Relaxed surfaces of Ta3Si (P42/n)

Miller indices refer to the conventional cell with roughly a = 10.2 Å, c = 5.2 Å. A slab's termination, or an adsorbate's site, needn't be the most stable one. Unless it was free, the lattice is the bulk crystal's, which may come from another functional.

A (110) slab with Si6 beyond the crystal's formula (Si32Ta78), relaxed in r2SCAN:
110
Lattice="5.1936 0 0 0 28.7599 0 0 0 26.6005" pbc="T T F"
Ta 1.403 3.786 7.821
Ta 3.772 25.32 7.829
Si 2.81 5.935 7.87
Ta 3.816 11.006 7.854
Si 2.415 13.151 7.889
Si 2.375 27.477 7.864
Si 2.654 20.197 7.976
Si 5.149 1.683 8.278
Si 0.057 8.897 8.302
Si 0.016 23.21 8.296
Si 0.076 16.165 8.408
Ta 0.185 6.263 8.57
Ta 5.032 13.515 8.558
Ta 0.022 20.641 8.556
Ta 5.002 27.814 8.554
Ta 2.522 1.158 8.77
Ta 2.685 8.368 8.783
Ta 2.655 15.546 8.838
Ta 2.661 22.686 8.772
Ta 3.917 3.773 9.093
Ta 1.3 10.991 9.101
Ta 1.266 25.314 9.092
Ta 3.848 18.175 9.161
Ta 1.203 17.756 10.4
Ta 1.167 3.376 10.485
Ta 4.039 10.57 10.507
Ta 4.01 24.942 10.486
Ta 2.432 6.027 10.562
Ta 2.772 13.21 10.584
Ta 2.441 20.422 10.613
Ta 2.749 27.59 10.556
Ta 5.051 0.865 10.844
Ta 0.142 8.058 10.862
Ta 5.043 15.254 10.888
Ta 0.115 22.434 10.855
Si 4.982 5.486 10.978
Si 0.22 12.687 10.981
Si 5.004 19.846 10.953
Si 0.199 27.053 10.963
Si 2.417 1.248 11.372
Si 2.775 8.442 11.385
Si 2.416 15.625 11.414
Si 2.751 22.837 11.391
Ta 3.682 3.484 11.978
Ta 1.514 10.682 11.989
Ta 3.702 17.876 11.979
Ta 1.485 25.064 11.992
Ta 3.807 6.477 13.114
Ta 1.392 13.672 13.125
Ta 3.82 20.856 13.108
Ta 1.379 28.047 13.095
Ta 1.104 4.951 13.207
Ta 4.099 12.148 13.224
Ta 1.114 19.323 13.193
Ta 4.08 26.519 13.188
Ta 1.094 2.232 13.377
Ta 4.089 9.429 13.393
Ta 1.114 16.62 13.412
Ta 4.08 23.816 13.408
Ta 3.801 0.708 13.476
Ta 1.387 7.903 13.486
Ta 3.815 15.093 13.505
Ta 1.373 22.284 13.492
Ta 3.68 3.698 14.611
Ta 1.512 10.896 14.623
Ta 3.709 18.076 14.609
Ta 1.492 25.264 14.621
Si 2.419 5.938 15.216
Si 2.776 13.132 15.228
Si 2.443 20.303 15.21
Si 2.777 27.515 15.187
Si 4.974 1.693 15.619
Si 0.211 8.894 15.623
Si 4.994 16.087 15.638
Si 0.19 23.294 15.647
Ta 5.052 6.322 15.738
Ta 5.079 20.706 15.745
Ta 0.151 27.886 15.712
Ta 0.142 13.514 15.756
Ta 2.422 1.17 16.016
Ta 2.761 8.353 16.038
Ta 2.445 15.549 16.045
Ta 2.753 22.718 15.987
Ta 1.154 3.81 16.094
Ta 4.026 11.004 16.116
Ta 1.184 18.198 16.115
Ta 3.991 25.384 16.201
Ta 1.345 24.965 17.44
Ta 3.894 3.389 17.5
Ta 1.277 10.607 17.508
Ta 3.927 17.826 17.508
Ta 2.509 6.012 17.817
Ta 2.672 13.222 17.831
Ta 2.533 20.454 17.828
Ta 2.539 27.593 17.763
Ta 0.161 0.865 18.043
Ta 5.008 8.117 18.031
Ta 0.191 15.326 18.047
Ta 5.172 22.498 18.044
Si 5.117 26.974 18.193
Si 5.137 5.483 18.299
Si 0.044 12.697 18.322
Si 5.177 19.93 18.304
Si 2.54 22.943 18.624
Si 2.779 1.229 18.712
Ta 1.378 3.374 18.747
Si 2.383 8.445 18.73
Si 2.819 15.663 18.737
Ta 3.79 10.594 18.779
Ta 1.421 17.82 18.772

A (110) slab with Ta8 beyond the crystal's formula (Si14Ta50), relaxed in r2SCAN:
64
Lattice="5.1936 0 0 0 14.3799 0 0 0 27.8514" pbc="T T F"
Ta 4.884 12.515 7.219
Ta 4.037 3.36 7.724
Ta 1.271 10.58 7.699
Si 0.232 5.51 7.776
Ta 2.809 5.896 7.842
Ta 2.345 13.17 7.778
Ta 5.073 8.06 8.144
Ta 0.072 0.765 8.155
Si 2.672 1.28 8.309
Si 2.487 8.405 8.334
Ta 1.444 3.488 8.958
Ta 3.782 10.666 8.995
Ta 1.424 6.443 10.122
Ta 3.774 13.611 10.081
Ta 4.107 4.93 10.205
Ta 1.051 12.14 10.165
Ta 4.035 2.222 10.443
Ta 1.162 9.421 10.457
Ta 1.372 0.737 10.56
Ta 3.837 7.917 10.564
Ta 1.469 3.708 11.691
Ta 3.729 10.887 11.705
Si 2.786 5.938 12.221
Si 2.41 13.122 12.196
Si 0.155 1.71 12.685
Ta 0.155 6.295 12.728
Si 5.046 8.889 12.702
Ta 5.044 13.494 12.7
Ta 2.719 1.187 13.02
Ta 2.481 8.38 13.039
Ta 3.972 3.794 13.206
Ta 1.22 10.988 13.2
Ta 1.221 3.396 14.646
Ta 3.974 10.582 14.651
Ta 2.474 6.002 14.832
Ta 2.712 13.189 14.813
Ta 5.038 0.895 15.123
Si 0.148 12.68 15.149
Si 5.038 5.48 15.166
Ta 0.15 8.076 15.151
Si 2.407 1.252 15.63
Si 2.783 8.448 15.655
Ta 1.465 10.683 16.146
Ta 3.725 3.482 16.16
Ta 3.821 6.453 17.292
Ta 1.356 13.653 17.288
Ta 1.159 4.968 17.408
Ta 4.031 12.149 17.394
Ta 1.086 2.26 17.647
Ta 3.77 0.747 17.73
Ta 4.143 9.43 17.686
Ta 1.42 7.959 17.77
Ta 3.75 3.702 18.894
Ta 1.411 10.904 18.857
Si 2.521 5.91 19.543
Si 2.707 13.165 19.517
Ta 5.122 6.425 19.697
Ta 0.12 13.51 19.707
Ta 2.384 1.294 20.01
Si 4.962 1.68 20.075
Ta 1.157 3.83 20.127
Ta 2.848 8.4 20.073
Ta 3.923 10.99 20.153
Ta 0.31 9.055 20.632

A (110) slab with Si6Ta2 beyond the crystal's formula (Si18Ta38), relaxed in r2SCAN:
56
Lattice="5.1936 0 0 0 14.3799 0 0 0 26.6005" pbc="T T F"
Ta 3.781 10.942 7.808
Si 2.76 5.813 7.932
Si 2.387 13.103 7.887
Si 1.391 3.717 8.032
Si 5.152 1.668 8.24
Si 0.001 8.81 8.284
Ta 0.122 6.142 8.565
Ta 5.011 13.443 8.552
Ta 2.633 8.275 8.727
Ta 2.533 1.22 8.763
Ta 3.926 3.75 9.111
Ta 1.28 10.908 9.084
Ta 4.025 10.56 10.473
Ta 1.177 3.384 10.591
Ta 2.451 6.004 10.605
Ta 2.764 13.21 10.568
Ta 5.052 0.884 10.832
Ta 0.136 8.053 10.84
Si 5 5.485 11.006
Si 0.213 12.68 10.961
Si 2.754 8.441 11.343
Si 2.433 1.247 11.376
Ta 3.694 3.49 12.016
Ta 1.5 10.682 11.971
Ta 3.812 6.476 13.133
Ta 1.382 13.668 13.113
Ta 1.111 4.945 13.248
Ta 4.082 12.156 13.187
Ta 1.112 2.224 13.414
Ta 4.083 9.434 13.352
Ta 3.812 0.712 13.488
Ta 1.381 7.904 13.468
Ta 3.694 3.698 14.63
Ta 1.5 10.89 14.585
Si 2.761 13.133 15.225
Si 2.44 5.939 15.257
Si 4.981 1.7 15.639
Si 0.194 8.895 15.594
Ta 5.057 6.327 15.76
Ta 0.142 13.496 15.769
Ta 2.43 1.17 16.032
Ta 2.742 8.376 15.996
Ta 4.017 10.995 16.01
Ta 1.168 3.82 16.127
Ta 3.914 3.472 17.516
Ta 1.268 10.63 17.489
Ta 2.661 13.16 17.838
Ta 2.56 6.105 17.873
Ta 0.183 0.937 18.048
Ta 5.072 8.238 18.036
Si 5.192 5.57 18.317
Si 0.042 12.712 18.36
Si 3.803 10.663 18.568
Si 2.807 1.277 18.714
Si 2.434 8.567 18.668
Ta 1.413 3.438 18.792
